Relaxed surfaces of La4IrO7 (C2/m)

Miller indices refer to the conventional cell with roughly a = 13.6 Å, b = 4.0 Å, c = 9.6 Å, beta = 132.7°. A slab's termination, or an adsorbate's site, needn't be the most stable one. Unless it was free, the lattice is the bulk crystal's, which may come from another functional.

A (20-1) slab with N added as an adsorbate (4 Ir, 16 La, 1 N and 28 O atoms), relaxed in RPBE with the first 34 atoms held:
49
Lattice="1.9903 7.1878 0 -7.9612 0 0 0 0 28.4364" pbc="T T F"
O -5.971 4.765 6.664
O -1.99 4.765 6.664
La -3.981 5.884 7.21
La 0 5.884 7.21
O -3.981 0.802 7.649
O 0 0.802 7.649
La -5.971 2.82 8.138
La -1.99 2.82 8.138
O -3.981 4.033 8.582
O 0 4.033 8.582
O -3.981 7.179 9.545
O 0 7.179 9.545
Ir -3.981 0.039 9.553
Ir 0 0.039 9.553
O -5.971 3.258 10.515
O -1.99 3.258 10.515
La -3.981 4.479 11.076
La 0 4.479 11.076
O -5.971 6.519 11.569
O -1.99 6.519 11.569
La -5.971 1.28 11.867
La -1.99 1.28 11.867
O -3.981 2.402 12.491
O 0 2.402 12.491
O -3.981 5.066 13.445
O 0 5.066 13.445
La -5.971 6.188 14.07
La -1.99 6.188 14.07
O -5.971 0.949 14.367
O -1.99 0.949 14.367
La -3.981 2.989 14.86
La 0 2.989 14.86
O -5.971 4.209 15.422
O -1.99 4.209 15.422
Ir -5.971 0.22 16.367
O -3.979 0.297 16.383
Ir -1.989 0.291 16.377
O 0.001 0.307 16.389
O -3.977 3.372 17.329
O -0.005 3.435 17.357
La -5.931 4.616 17.796
La -2.028 4.614 17.787
O -3.978 6.484 18.155
O 0.001 6.895 18.338
La -3.9 1.522 18.798
La -0.084 1.568 18.793
O -2.003 2.733 19.308
N -5.958 2.832 19.471
O -5.97 1.701 20.235

A (20-1) slab with N added as an adsorbate (4 Ir, 16 La, 1 N and 28 O atoms), relaxed in RPBE with the first 34 atoms held:
49
Lattice="1.9903 7.1878 0 -7.9612 0 0 0 0 28.4364" pbc="T T F"
O -5.971 4.765 6.664
O -1.99 4.765 6.664
La -3.981 5.884 7.21
La 0 5.884 7.21
O -3.981 0.802 7.649
O 0 0.802 7.649
La -5.971 2.82 8.138
La -1.99 2.82 8.138
O -3.981 4.033 8.582
O 0 4.033 8.582
O -3.981 7.179 9.545
O 0 7.179 9.545
Ir -3.981 0.039 9.553
Ir 0 0.039 9.553
O -5.971 3.258 10.515
O -1.99 3.258 10.515
La -3.981 4.479 11.076
La 0 4.479 11.076
O -5.971 6.519 11.569
O -1.99 6.519 11.569
La -5.971 1.28 11.867
La -1.99 1.28 11.867
O -3.981 2.402 12.491
O 0 2.402 12.491
O -3.981 5.066 13.445
O 0 5.066 13.445
La -5.971 6.188 14.07
La -1.99 6.188 14.07
O -5.971 0.949 14.367
O -1.99 0.949 14.367
La -3.981 2.989 14.86
La 0 2.989 14.86
O -5.971 4.209 15.422
O -1.99 4.209 15.422
Ir -1.999 0.304 16.329
O -0.005 0.464 16.275
O -4.012 0.227 16.448
Ir -5.999 0.268 16.373
O -3.987 3.385 17.351
O 0.037 3.433 17.383
La -5.898 4.582 17.82
La -1.996 4.534 17.857
O 0.178 6.615 18.141
O -4.214 6.732 18.257
La -3.994 1.496 18.807
La 0.088 1.594 18.772
N -0.776 6.462 19.117
O -1.978 2.599 19.262
O -5.953 2.705 19.338

A (20-1) slab with OH added as an adsorbate (1 H, 4 Ir, 16 La and 29 O atoms), relaxed in RPBE with the first 34 atoms held:
50
Lattice="1.9903 7.1878 0 -7.9612 0 0 0 0 28.4364" pbc="T T F"
O -5.971 4.765 6.664
O -1.99 4.765 6.664
La -3.981 5.884 7.21
La 0 5.884 7.21
O -3.981 0.802 7.649
O 0 0.802 7.649
La -5.971 2.82 8.138
La -1.99 2.82 8.138
O -3.981 4.033 8.582
O 0 4.033 8.582
O -3.981 7.179 9.545
O 0 7.179 9.545
Ir -3.981 0.039 9.553
Ir 0 0.039 9.553
O -5.971 3.258 10.515
O -1.99 3.258 10.515
La -3.981 4.479 11.076
La 0 4.479 11.076
O -5.971 6.519 11.569
O -1.99 6.519 11.569
La -5.971 1.28 11.867
La -1.99 1.28 11.867
O -3.981 2.402 12.491
O 0 2.402 12.491
O -3.981 5.066 13.445
O 0 5.066 13.445
La -5.971 6.188 14.07
La -1.99 6.188 14.07
O -5.971 0.949 14.367
O -1.99 0.949 14.367
La -3.981 2.989 14.86
La 0 2.989 14.86
O -5.971 4.209 15.422
O -1.99 4.209 15.422
O -3.97 0.567 16.112
Ir -5.968 0.262 16.329
Ir -1.972 0.269 16.322
O 0.012 0.237 16.461
O -4.002 3.389 17.41
O -0.001 3.362 17.383
La -1.976 4.523 17.84
La -6.013 4.508 17.967
O -3.565 6.667 18.064
O -0.346 6.678 18.073
La -3.979 1.483 18.732
La -0.034 1.435 18.921
O -5.996 2.532 19.339
O -1.992 2.594 19.336
O -5.983 6.271 19.821
H -5.256 6.072 20.434

A (111) slab (4 Ir, 16 La and 28 O atoms, net moment 4 μB), relaxed in r2SCAN with the first 21 atoms held:
48
Lattice="7.0858 0 0 -1.9682 8.9144 0 0 0 26.8977" pbc="T T F"
O 1.861 1.22 11.314
O 3.24 8.126 11.539
La 0.641 3.093 11.987
La 4.145 1.222 12.16
Ir 4.896 4.738 12.246
O -0.346 5.64 12.205
O 3.053 3.835 12.286
La -1.438 8.253 12.331
La 2.066 6.383 12.504
O 6.553 1.349 12.952
O 0.846 8.255 13.177
O 4.349 5.922 13.721
O 0.766 3.589 14.264
O 4.114 1.581 14.49
La -0.454 5.461 14.938
La 3.05 3.591 15.11
O 1.958 6.204 15.237
Ir 3.802 7.106 15.196
O -1.441 8.009 15.155
La 6.522 1.708 15.281
La 0.971 8.751 15.454
O 6.487 0.945 8.262
O 0.961 7.692 8.447
O 4.4 5.716 8.644
La 1.791 0.68 9.053
La 3.272 7.726 9.193
O 0.789 3.195 9.331
Ir 6.01 2.324 9.375
La -0.31 5.923 9.35
O 4.108 1.617 9.524
La 3.225 4.053 9.561
O -1.352 7.831 10.049
O 1.952 5.822 10.255
O 5.482 3.656 10.731
O 5.497 3.762 15.982
O 1.662 1.741 16.21
O 3.138 8.083 16.701
O -0.361 6.209 17.216
O 2.977 4.065 17.436
La 5.286 7.906 17.834
La 1.947 6.044 18.021
O 6.348 1.561 18.165
La 5.462 4.285 18.252
O 2.864 0.055 18.389
Ir 4.55 0.936 18.434
La 1.735 2.389 18.428
O 4.261 6.243 18.825
O 0.64 4.297 18.995

A (112) slab (5 Ir, 20 La and 35 O atoms, net moment 1 μB), relaxed in r2SCAN with the first 23 atoms held:
60
Lattice="7.0858 0 0 -3.0629 11.6626 0 0 0 26.9384" pbc="T T F"
La -1.438 9.499 11.535
O -2.501 11.601 11.627
O -0.346 6.939 12.074
La 2.066 7.733 12.175
O 1.861 2.438 12.33
Ir 4.896 6.076 12.342
O 0.846 9.715 12.353
La 0.641 4.419 12.508
O 3.053 5.213 12.61
O 5.208 0.552 13.056
La 4.145 2.653 13.148
O 4.349 7.595 13.469
La 0.53 0.875 13.79
O -0.533 2.976 13.882
O -1.441 9.977 14.329
La 0.971 10.771 14.43
O 2.814 1.09 14.608
O 0.766 5.476 14.585
Ir 3.802 9.114 14.597
La -0.454 7.458 14.763
O 1.958 8.251 14.865
O 4.114 3.59 15.312
La 3.05 5.692 15.403
O 2.475 10.123 7.432
O 0.849 7.822 7.962
La -0.065 9.777 7.975
Ir 6.208 0.027 8.051
O 4.422 5.997 8.657
La 3.235 8.014 8.701
O 6.427 1.608 8.942
O -1.434 8.533 9.314
La -0.383 6.375 9.39
O 0.813 3.845 9.891
O -0.087 11.006 9.894
La 3.236 4.665 10.026
Ir 6.002 3.01 10.084
O 1.958 6.589 10.143
La 1.748 1.419 10.282
O 4.105 2.277 10.436
O 3.2 9.151 10.739
La 2.166 11.299 10.958
O 5.507 4.542 11.225
O 3.229 10.581 15.74
O 5.381 6.095 16.07
La -0.593 3.923 16.189
O 0.57 1.192 16.462
La 2.95 2.124 16.653
Ir 5.771 0.504 16.771
O -0.338 8.575 16.796
O 1.799 4.118 17.002
La -1.599 10.506 16.975
O 0.836 11.32 17.013
O 5.253 2.055 17.595
O 2.983 6.675 17.627
La 1.982 8.791 17.676
La -1.601 7.102 18.199
O 4.277 9.225 18.306
O -0.561 4.996 18.417
La 1.512 5.396 18.939
O 0.72 7.472 19.126

A (310) slab (5 Ir, 20 La and 35 O atoms, net moment 3 μB), relaxed in r2SCAN with the first 22 atoms held:
60
Lattice="9.0132 0 0 -4.1293 8.1419 0 0 0 28.031" pbc="T T F"
O 1.687 6.111 11.917
O 2.4 1.82 12.205
La 0.764 4.018 12.255
La -0.01 7.709 12.272
O -1.056 5.44 12.592
Ir 3.849 3.098 12.899
O -0.259 0.755 13.206
La 6.935 2.177 13.543
La 3.58 6.628 13.526
O 5.298 4.375 13.593
O 6.012 0.084 13.881
O 2.558 3.872 14.169
O -0.895 7.66 14.456
O -0.182 3.369 14.745
La 1.537 1.116 14.811
La -1.818 5.567 14.795
O 5.375 6.989 15.132
Ir 1.267 4.646 15.439
O 6.173 2.304 15.745
La 5.127 0.035 16.066
La 4.353 3.726 16.083
O 2.716 5.924 16.132
O 2.043 1.207 7.842
Ir 0.261 0.828 8.145
O 0.859 5.761 8.14
La -0.165 3.742 8.534
La -0.872 7.217 8.482
O -1.797 5.157 8.842
O 7.583 0.799 8.98
O 4.239 4.472 9.497
La 2.623 6.117 9.729
O 4.895 0.317 9.766
La 3.43 2.486 9.778
O 1.545 3.824 10.048
Ir 6.423 1.536 10.293
O -1.788 7.396 10.588
O -1.1 2.826 10.921
La 6.153 5.063 10.926
La 0.52 0.629 11.093
O 4.47 6.686 11.318
O 5.189 2.324 11.634
O 3.418 1.64 16.424
O -0.088 5.316 16.697
O 0.634 1.073 16.989
La -1.017 2.707 17.447
O 6.223 4.962 17.413
La 4.594 7.146 17.449
O 6.929 0.499 17.697
Ir -1.299 6.254 17.992
O 3.597 3.835 18.248
O 0.271 7.42 18.475
La 2.507 1.567 18.628
La 1.703 5.209 18.581
O 0.888 3.15 18.934
O -2.457 7.182 19.074
O 6.871 2.675 19.509
O 3.277 6.503 19.614
La 6.083 0.514 19.791
La 5.192 4.07 19.794
O 4.301 1.999 20.214

A (110) slab (6 Ir, 24 La and 42 O atoms, net moment 2 μB), relaxed in r2SCAN with the first 26 atoms held:
72
Lattice="7.2327 0 0 1.7114 14.0679 0 0 0 26.6294" pbc="T T F"
Ir 1.073 0.972 11.483
Ir 1.928 8.006 11.483
O 2.539 6.075 11.817
O 3.395 13.109 11.817
O 4.627 2.208 12.232
O 5.483 9.242 12.232
La 2.798 3.614 12.395
La 3.653 10.648 12.395
O 6.941 5.299 12.852
O 7.797 12.333 12.852
La 4.984 6.877 13.006
La 5.84 13.911 13.006
O 1.609 1.459 13.315
O 2.464 8.492 13.315
La 6.322 3.074 13.624
La 7.178 10.108 13.624
O 4.365 4.652 13.778
O 5.221 11.686 13.778
La 1.276 6.337 14.235
La 2.131 13.371 14.235
O 5.823 0.709 14.397
O 6.679 7.743 14.397
O 1.534 3.876 14.813
O 2.39 10.91 14.813
Ir 2.145 1.945 15.146
Ir 3.001 8.979 15.146
O 2.631 11.895 7.365
Ir 2.27 13.405 8.231
O 4.152 8.194 8.55
O 3.588 1.141 8.592
O 1.791 4.879 8.581
La 1.867 2.651 8.747
La 2.532 9.596 8.735
O 5.755 4.335 9.166
O 6.781 11.203 9.215
La 5.103 12.862 9.18
La 3.844 5.774 9.325
O 0.546 0.517 9.693
O 1.181 7.731 9.748
La 5.938 9.047 9.924
La 5.237 2.126 9.96
O 4.022 10.706 10.001
O 3.38 3.502 10.184
La 7.39 5.377 10.387
O 5.524 6.796 10.704
La 8.29 12.261 10.651
O 6.487 13.716 10.734
O 0.534 2.914 11.073
O 1.388 9.939 11.265
O 2.685 0.012 15.364
O 3.539 7.037 15.556
O 5.782 3.155 15.925
O 6.531 10.303 15.895
La 4.727 11.758 15.978
La 3.915 4.574 16.242
O 7.926 6.449 16.445
O 1.762 13.313 16.628
La 5.368 0.904 16.706
La 6.069 7.825 16.67
O 2.892 2.22 16.881
O 3.527 9.434 16.936
La 7.462 4.177 17.304
La 7.914 11.157 17.449
O 6.236 12.816 17.414
O 5.551 5.616 17.464
La 1.541 0.355 17.895
La 2.206 7.3 17.882
O 2.283 5.072 18.048
O 7.718 8.81 18.037
O 7.154 1.757 18.079
Ir 3.515 10.614 18.398
O 3.154 12.123 19.265

A (11-2) slab (4 Ir, 16 La and 28 O atoms, net moment 2 μB), relaxed in r2SCAN with the first 19 atoms held:
48
Lattice="7.0858 0 0 1.316 9.0338 0 0 0 27.8203" pbc="T T F"
O 3.257 6.408 11.72
O 0.97 4.421 11.875
La 0.862 1.708 12.247
O 5.665 2.992 12.454
La 3.382 4.277 12.662
O 3.275 1.563 13.034
O 2.303 8.61 13.189
La 4.587 7.781 13.36
O 6.995 7.031 13.643
Ir 5.118 1.784 13.91
O 4.556 5.571 14.178
La 6.964 4.82 14.46
O 2.162 3.992 14.631
O 6.961 2.005 14.786
La 8.169 8.325 15.158
O 4.57 0.576 15.366
La 2.287 1.86 15.574
O 3.496 8.18 15.945
O 1.208 6.193 16.1
O 1.145 2.775 7.873
La 1.173 0.63 8.665
O 4.65 9.001 8.868
O 2.286 7.112 9.201
La 1.814 4.175 9.267
La 4.476 6.779 9.736
O 6.742 5.474 9.791
O 4.334 4.051 10.24
O 2.14 2.068 10.359
La 4.379 1.221 10.492
O 6.772 0.551 10.568
Ir 6.181 4.239 11.048
O 5.655 8.081 11.31
La 8.113 7.262 11.396
La 3.477 5.36 16.172
O 5.855 4.641 16.509
Ir 5.34 8.427 16.82
La 5.803 2.428 17.25
O 3.439 3.105 17.245
O 0.988 1.639 17.462
O 7.2 8.651 17.663
La 6.999 5.868 18.078
O 4.839 7.241 18.223
La 2.323 8.738 18.63
O 6.908 3.724 18.841
Ir 3.56 6.184 19.128
La 1.973 3.008 19.219
O 1.971 5.5 19.696
O 1.747 1.032 20.097

A (311) slab (6 Ir, 24 La and 42 O atoms, net moment 1.9 μB), relaxed in r2SCAN with the first 28 atoms held:
72
Lattice="9.0132 0 0 2.302 10.0179 0 0 0 27.7354" pbc="T T F"
O 2.4 2.872 11.601
O 10.896 9.494 11.598
La 3.58 7.858 11.66
Ir 3.849 4.284 11.948
La 4.119 0.71 12.236
O 5.298 5.696 12.295
O 8.118 9.092 12.298
O 8.755 2.096 12.838
La 6.935 3.557 12.804
O 2.558 5.355 12.98
O 5.375 8.614 13.121
La 7.195 7.153 13.156
O 6.012 1.618 13.662
O 8.832 5.014 13.665
La 10.011 10 13.723
Ir 10.281 6.426 14.012
La 1.537 2.852 14.3
O 3.234 1.216 14.362
O 2.716 7.838 14.359
O 6.173 4.238 14.902
La 4.353 5.699 14.868
O 8.99 7.497 15.044
O 0.491 0.738 15.185
La 4.613 9.295 15.22
O 3.43 3.76 15.726
O 6.25 7.156 15.729
La 5.127 2.124 15.787
Ir 7.699 8.568 16.076
O 2.149 1.143 7.557
Ir 0.354 1.042 7.924
O 4.49 4.715 8.261
La 2.828 6.245 8.275
O 7.71 1.3 8.7
O 7.235 7.678 8.735
La 5.606 9.251 8.714
O 1.791 4.411 8.99
La 3.464 2.869 9.056
O 4.509 7.289 9.484
O 4.997 0.711 9.575
La 6.298 5.676 9.638
Ir 6.476 2.127 9.847
O 1.721 6.991 10.121
La 8.951 8.592 10.2
O 7.804 3.618 10.353
O 4.658 9.94 10.692
La 0.512 1.44 10.826
O 5.127 3.081 10.962
La 9.821 4.999 11.069
O 8.026 6.494 11.075
La 7.969 5.007 16.329
O 9.654 3.392 16.406
O 9.125 9.983 16.54
O 3.557 6.413 16.934
La 10.762 7.87 17.021
O 6.394 9.568 17.101
O 6.938 3.033 17.181
La 8.721 1.475 17.43
O 3.722 9.336 17.701
La 2.581 4.234 17.829
O 9.843 5.854 17.902
Ir 2.839 0.733 18.039
O 4.379 2.049 18.278
O 7.062 5.531 18.542
La 5.253 7.085 18.486
O 1.715 1.973 18.797
La 8.11 9.936 19.008
O 9.794 8.356 19.091
La 6.018 3.496 19.229
O 4.298 5.129 19.291
O 7.23 1.573 19.543
La 8.729 6.557 19.788
O 7.046 7.999 19.879

A (110) slab (3 Ir, 12 La and 21 O atoms, net moment 1 μB), relaxed in r2SCAN with the first 14 atoms held:
36
Lattice="7.0858 0 0 -0.8735 7.1798 0 0 0 26.2958" pbc="T T F"
O 4.148 0.107 11.149
Ir 5.991 0.947 11.483
O 0.748 1.787 11.817
O 4.335 4.327 12.232
La 3.161 2.341 12.395
O 0.987 6.25 12.852
La -0.343 4.117 13.006
O 5.444 1.421 13.315
La 3.271 5.904 13.624
O 1.941 3.771 13.778
La 0.641 0.501 14.235
O 5.679 5.695 14.397
O 3.053 1.055 14.813
Ir 4.896 1.894 15.146
O 2.052 1.385 7.419
Ir 0.59 0.687 8.211
La 4.296 1.56 8.642
O 5.455 3.381 8.564
La 0.819 3.508 9.185
O 2.174 5.373 9.189
O 6.455 0.44 9.654
O 3.045 2.783 10.019
La 4.376 4.947 9.979
O -0.28 4.792 10.695
La 0.96 6.767 10.651
O 6.744 2.666 15.412
O 3.195 5.386 15.894
La 2.028 3.379 16.255
O -0.32 7.176 16.445
La 5.554 5.212 16.718
O 4.458 2.566 16.829
La 2.035 6.932 17.33
O 0.763 4.848 17.456
La 6.611 1.459 17.857
O 1.773 1.708 18.036
O 4.437 6.827 18.078
